ScAgSnS3 (Cmc21)

This crystal was modelled from ScCuSnS3 (Cmc21; itself a constructed crystal) by replacing Cu by Ag.

How was it computed?
Structure relaxed by HSE06 in our DFT code. Relaxed separately: r2SCAN (our DFT code), r2SCAN+rVV10 (our DFT code) and PBEsol (our DFT code).

Computing times, on virtual CPUs of a shared Intel Xeon server
Method | k-points | One run
HSE06 (our DFT code) | 4×4×2 | 1.9 min on 2 CPUs
PBEsol (our DFT code) | 7×7×3 | 1.7 min on 1 CPU
r2SCAN (our DFT code) | 7×7×3 | 3.5 min on 1 CPU
r2SCAN+rVV10 (our DFT code) | 7×7×3 | 92 s on 1 CPU
TASK (GPAW) | 7×7×3 | not given
One run is the wall time to compute the 12-atom cell from scratch, at fixed geometry with those k-points, plus any analysis of its bands, orbitals and charges, which differs between methods. Semilocal runs correct the energies, forces and stresses of HSE06 (our DFT code) for a coarse k-mesh, and a single run's time leaves them out.

An atom moved by 1.6 Å as the cell relaxed, so its bonds may not be those that it was built with. The formation energy's elemental references include the S8 molecule. The HSE06 k-mesh is coarse, which can put its gap about 0.05 eV off.

What does the calculation predict?
Property | HSE06 | r2SCAN | r2SCAN+rVV10 | PBEsol
Band gap (eV) | 1.99 | 1.27 | 1.05 | 0.69
Formation energy (eV/atom) | −1.071 | −1.113 | −1.162 | −0.984
Volume per atom (Å³) | 23.10 | 22.64 | 21.98 | 21.43
Mean static permittivity | n/a | n/a | n/a | 27.2
Bulk modulus (GPa) | n/a | n/a | n/a | 42
Harmonic-mean electron mass (m_e) | n/a | 0.551 | 0.475 | 0.399

In HSE06 the gap is indirect.

What is known of its stability?
At 0 K, HSE06 finds no imaginary vibration at the zone centre. The machine-learned potential SevenNet-0+D3(BJ) relaxes the crystal into a higher symmetry, or very nearly so.

Where are the atoms?
The crystal is orthorhombic (Cmc21). Its primitive cell in extended XYZ format, in Å:
12
Lattice="1.8742 -7.2422 0 1.8742 7.2422 0 0 0 10.2129" pbc="T T T"
S 1.874 -5.711 2.288
S 1.874 5.711 7.394
S 1.874 -5.294 7.879
S 1.874 5.294 2.772
S 1.874 -0.655 10.206
S 1.874 0.655 5.1
Sc 1.874 -0.263 2.621
Sc 1.874 0.263 7.727
Ag 1.874 -4.817 0.037
Ag 1.874 4.817 5.143
Sn 1.874 -4.83 4.727
Sn 1.874 4.83 9.833

Sc has 6 S at 2.53 to 2.66 Å; Sn has 3 S at 2.59 to 2.60 Å.